Relaxed structures from a DFT study of these cases:
- Ni in place of one Al atom in the top plane of the Al/Co-terminated CoAl(110) surface
- Ni in place of one Al atom 2.1 Å below the Al/Co-terminated CoAl(110) surface
- Ni in place of one Al atom 4.1 Å below the Al/Co-terminated CoAl(110) surface

They can include metastable forms, forms that only their symmetry keeps from distorting, and reference structures, such as a clean host or a free molecule. Many lattices were held, and may come from another functional. Learned potentials proposed many of the starting structures, and made any amorphous part.

A slab (35 Al, 36 Co and 1 Ni atoms), relaxed in rev-vdW-DF2 with the first 24 atoms held:
72
Lattice="8.509 0 0 -2.8363 8.0223 0 0 0 23.5" pbc="T T F"
Al 0 0 5.5
Co 6.145 0.669 5.5
Al 3.782 1.337 5.5
Co 1.418 2.006 5.5
Al -0.945 2.674 5.5
Co 5.2 3.343 5.5
Al 2.836 4.011 5.5
Co 0.473 4.68 5.5
Al -1.891 5.348 5.5
Co 4.255 6.017 5.5
Al 1.891 6.685 5.5
Co -0.473 7.354 5.5
Co 4.255 0 7.506
Al 1.891 0.669 7.506
Co -0.473 1.337 7.506
Al 5.673 2.006 7.506
Co 3.309 2.674 7.506
Al 0.945 3.343 7.506
Co -1.418 4.011 7.506
Al 4.727 4.68 7.506
Co 2.364 5.348 7.506
Al 0 6.017 7.506
Co -2.364 6.685 7.506
Al 3.782 7.354 7.506
Co 6.147 0.667 9.51
Al 3.782 1.337 9.504
Co 1.418 2.006 9.511
Al -0.945 2.674 9.504
Co 5.199 3.344 9.51
Al 2.836 4.013 9.506
Co 0.471 4.68 9.511
Al -1.891 5.35 9.506
Co 4.255 6.017 9.514
Al 1.892 6.684 9.506
Co -0.471 7.354 9.511
Al -2.836 8.021 9.506
Al 1.89 0.668 11.524
Co -0.471 1.336 11.504
Al 5.673 2.006 11.515
Co 3.308 2.676 11.504
Al 0.946 3.344 11.524
Co -1.418 4.015 11.503
Al 4.726 4.684 11.531
Co 2.361 5.349 11.511
Al 0 6.017 11.526
Co -2.361 6.685 11.511
Al 3.784 7.349 11.531
Co 1.418 8.019 11.503
Al 8.507 0 13.532
Co 6.144 0.676 13.506
Al 3.785 1.335 13.504
Co 1.419 2.006 13.509
Al 7.561 2.677 13.504
Co 5.202 3.335 13.506
Al 2.839 4.013 13.532
Co 0.479 4.685 13.513
Al -1.889 5.346 13.534
Co 4.255 6.017 13.53
Al 1.89 6.688 13.534
Co -0.478 7.349 13.513
Co 4.22 0.038 15.43
Co -0.481 1.39 15.425
Co 3.32 2.623 15.425
Co -1.381 3.975 15.43
Ni 5.674 2.006 15.485
Co 2.397 5.365 15.458
Co 6.115 6.669 15.458
Al 1.854 0.656 15.631
Al 0.985 3.357 15.632
Al 4.76 4.593 15.643
Al 0.001 6.017 15.644
Al 3.752 7.441 15.643

A slab (35 Al, 36 Co and 1 Ni atoms), relaxed in rev-vdW-DF2 with the first 24 atoms held:
72
Lattice="8.509 0 0 -2.8363 8.0223 0 0 0 23.5" pbc="T T F"
Al 0 0 5.5
Co 6.145 0.669 5.5
Al 3.782 1.337 5.5
Co 1.418 2.006 5.5
Al -0.945 2.674 5.5
Co 5.2 3.343 5.5
Al 2.836 4.011 5.5
Co 0.473 4.68 5.5
Al -1.891 5.348 5.5
Co 4.255 6.017 5.5
Al 1.891 6.685 5.5
Co -0.473 7.354 5.5
Co 4.255 0 7.506
Al 1.891 0.669 7.506
Co -0.473 1.337 7.506
Al 5.673 2.006 7.506
Co 3.309 2.674 7.506
Al 0.945 3.343 7.506
Co -1.418 4.011 7.506
Al 4.727 4.68 7.506
Co 2.364 5.348 7.506
Al 0 6.017 7.506
Co -2.364 6.685 7.506
Al 3.782 7.354 7.506
Al 0 0 9.505
Co 6.147 0.669 9.509
Al 3.781 1.34 9.504
Co 1.416 2.007 9.51
Al -0.944 2.676 9.508
Co 5.202 3.345 9.51
Al 2.836 4.011 9.507
Co 0.471 4.677 9.51
Al 6.617 5.347 9.508
Co 4.258 6.016 9.511
Al 1.892 6.683 9.504
Co -0.474 7.353 9.509
Co 4.255 0 11.496
Al 1.89 0.668 11.523
Co -0.471 1.341 11.505
Al 5.674 2.007 11.522
Co 3.311 2.67 11.502
Al 0.972 3.353 11.548
Co -1.418 4.012 11.506
Al 4.702 4.67 11.549
Co 2.363 5.354 11.502
Al 0 6.016 11.522
Co 6.144 6.682 11.505
Al 3.784 7.355 11.523
Al 0.001 0.001 13.524
Co 6.147 0.672 13.505
Al 3.778 1.346 13.502
Co 1.432 2.011 13.51
Al -0.944 2.678 13.523
Co 5.185 3.337 13.511
Ni 2.837 4.012 13.51
Co 0.489 4.686 13.511
Al -1.891 5.346 13.523
Co 4.243 6.013 13.51
Al 1.897 6.677 13.502
Co -0.473 7.352 13.505
Co 4.255 0.001 15.431
Co 8.034 1.335 15.443
Co 3.312 2.67 15.397
Co -1.417 4.012 15.441
Co 2.362 5.354 15.397
Co -2.36 6.689 15.443
Al 1.894 0.672 15.645
Al 5.67 2.007 15.65
Al 0.96 3.348 15.596
Al 4.714 4.676 15.596
Al 0.005 6.017 15.649
Al 3.78 7.352 15.646

A slab (35 Al, 36 Co and 1 Ni atoms), relaxed in rev-vdW-DF2 with the first 24 atoms held:
72
Lattice="8.509 0 0 -2.8363 8.0223 0 0 0 23.5" pbc="T T F"
Al 0 0 5.5
Co 6.145 0.669 5.5
Al 3.782 1.337 5.5
Co 1.418 2.006 5.5
Al -0.945 2.674 5.5
Co 5.2 3.343 5.5
Al 2.836 4.011 5.5
Co 0.473 4.68 5.5
Al -1.891 5.348 5.5
Co 4.255 6.017 5.5
Al 1.891 6.685 5.5
Co -0.473 7.354 5.5
Co 4.255 0 7.506
Al 1.891 0.669 7.506
Co -0.473 1.337 7.506
Al 5.673 2.006 7.506
Co 3.309 2.674 7.506
Al 0.945 3.343 7.506
Co -1.418 4.011 7.506
Al 4.727 4.68 7.506
Co 2.364 5.348 7.506
Al 0 6.017 7.506
Co -2.364 6.685 7.506
Al 3.782 7.354 7.506
Al 0.001 -0.001 9.504
Co 6.146 0.667 9.505
Al 3.783 1.337 9.505
Co 1.419 2.006 9.512
Al -0.946 2.674 9.505
Co 5.2 3.345 9.505
Al 2.836 4.012 9.505
Co 0.472 4.683 9.51
Al -1.869 5.357 9.527
Co 4.255 6.017 9.503
Al 1.87 6.677 9.527
Co -0.471 7.351 9.51
Al 1.903 0.639 11.516
Co -0.466 1.34 11.504
Al 5.674 2.006 11.52
Co 3.304 2.673 11.505
Al 0.935 3.373 11.516
Co -1.418 4.015 11.503
Al 4.723 4.681 11.519
Co 2.36 5.35 11.504
Ni 0.001 6.017 11.517
Co -2.358 6.684 11.504
Al 3.788 7.354 11.519
Co 1.42 8.02 11.503
Al 0.003 0 13.521
Co 6.149 0.666 13.505
Al 3.784 1.338 13.52
Co 1.42 2.006 13.491
Al -0.945 2.674 13.52
Co 5.2 3.346 13.505
Al 2.836 4.013 13.521
Co 0.472 4.685 13.492
Al -1.868 5.357 13.496
Co 4.256 6.017 13.505
Al 1.871 6.678 13.496
Co -0.469 7.35 13.492
Co -0.469 1.339 15.438
Co 3.312 2.675 15.438
Co 7.087 4.016 15.435
Co 2.368 5.357 15.435
Co -2.361 6.68 15.435
Co 1.429 8.021 15.435
Al 1.895 0.669 15.619
Al 5.676 2.008 15.635
Al 0.948 3.346 15.619
Al 4.728 4.684 15.631
Al 0.004 6.019 15.621
Al 3.788 7.353 15.631
